Relaxed crystal structures

BaPtSi (P63/mmc), relaxed in r2SCAN:
{"group": "P6_3/mmc", "cell": {"a": 4.165, "c": 10.177}, "sites": [["Ba", "2a", 0, 0, 0], ["Pt", "2c", "1/3", "2/3", 0.25], ["Si", "2d", "1/3", "2/3", 0.75]]}

PtZnSi (Pnma), relaxed in r2SCAN:
{"group": "Pnma", "cell": {"a": 6.212, "b": 4.144, "c": 7.066}, "sites": [["Zn", "4c", 0.0747, 0.25, 0.1215], ["Pt", "4c", 0.1739, 0.25, 0.4974], ["Si", "4c", 0.3174, 0.25, 0.8217]]}

PtZnSi (Pnma), relaxed in r2SCAN:
{"group": "Pnma", "cell": {"a": 6.09, "b": 3.733, "c": 7.833}, "sites": [["Zn", "4c", -0.042, 0.25, 0.1486], ["Pt", "4c", 0.2165, 0.25, 0.6515], ["Si", "4c", 0.3393, 0.25, 0.9535]]}

PtZnSi (Pnma), relaxed in r2SCAN:
{"group": "Pnma", "cell": {"a": 5.813, "b": 3.717, "c": 8.187}, "sites": [["Si", "4c", -0.0776, 0.25, 0.1487], ["Pt", "4c", 0.2726, 0.25, 0.6624], ["Zn", "4c", 0.3556, 0.25, 0.9664]]}

PtZnSi (Pnma), relaxed in r2SCAN:
{"group": "Pnma", "cell": {"a": 8.371, "b": 3.937, "c": 5.918}, "sites": [["Pt", "4c", 0.1246, 0.25, 0.2903], ["Si", "4c", 0.3589, 0.25, 0.0309], ["Zn", "4c", 0.3913, 0.25, 0.5012]]}

PtCdSi (Pnma), relaxed in r2SCAN:
{"group": "Pnma", "cell": {"a": 8.894, "b": 4.035, "c": 6.201}, "sites": [["Pt", "4c", 0.1173, 0.25, 0.3105], ["Si", "4c", 0.3662, 0.25, 0.0323], ["Cd", "4c", 0.3866, 0.25, 0.5049]]}

PtAlSi (Pnma), relaxed in r2SCAN:
{"group": "Pnma", "cell": {"a": 8.284, "b": 4.111, "c": 5.734}, "sites": [["Pt", "4c", 0.121, 0.25, 0.2701], ["Si", "4c", 0.3646, 0.25, 0.0133], ["Al", "4c", 0.3788, 0.25, 0.5088]]}

PtGaSi (Pnma), relaxed in PBE:
{"group": "Pnma", "cell": {"a": 8.408, "b": 4.164, "c": 5.862}, "sites": [["Pt", "4c", 0.1253, 0.25, 0.2774], ["Si", "4c", 0.3674, 0.25, 0.0142], ["Ga", "4c", 0.3843, 0.25, 0.5099]]}

MgPtSi (Pnma), relaxed in r2SCAN:
{"group": "Pnma", "cell": {"a": 8.359, "b": 4.29, "c": 5.862}, "sites": [["Pt", "4c", 0.1202, 0.25, 0.2808], ["Si", "4c", 0.3694, 0.25, 0.0134], ["Mg", "4c", 0.3757, 0.25, 0.5197]]}

PtBeSi (Pnma), relaxed in PBE:
{"group": "Pnma", "cell": {"a": 8.228, "b": 3.889, "c": 5.036}, "sites": [["Pt", "4c", 0.0866, 0.25, 0.1777], ["Si", "4c", 0.37, 0.25, -0.0289], ["Be", "4c", 0.3167, 0.25, 0.4427]]}

MgPtSi (Pnma), relaxed in PBE:
{"group": "Pnma", "cell": {"a": 6.468, "b": 4.02, "c": 7.538}, "sites": [["Mg", "4c", -0.0274, 0.25, 0.1671], ["Pt", "4c", 0.2136, 0.25, 0.6348], ["Si", "4c", 0.3426, 0.25, 0.9439]]}

PtAlSi (Pnma), relaxed in PBE:
{"group": "Pnma", "cell": {"a": 8.343, "b": 4.145, "c": 5.774}, "sites": [["Pt", "4c", 0.121, 0.25, 0.2712], ["Si", "4c", 0.364, 0.25, 0.0133], ["Al", "4c", 0.3794, 0.25, 0.5097]]}
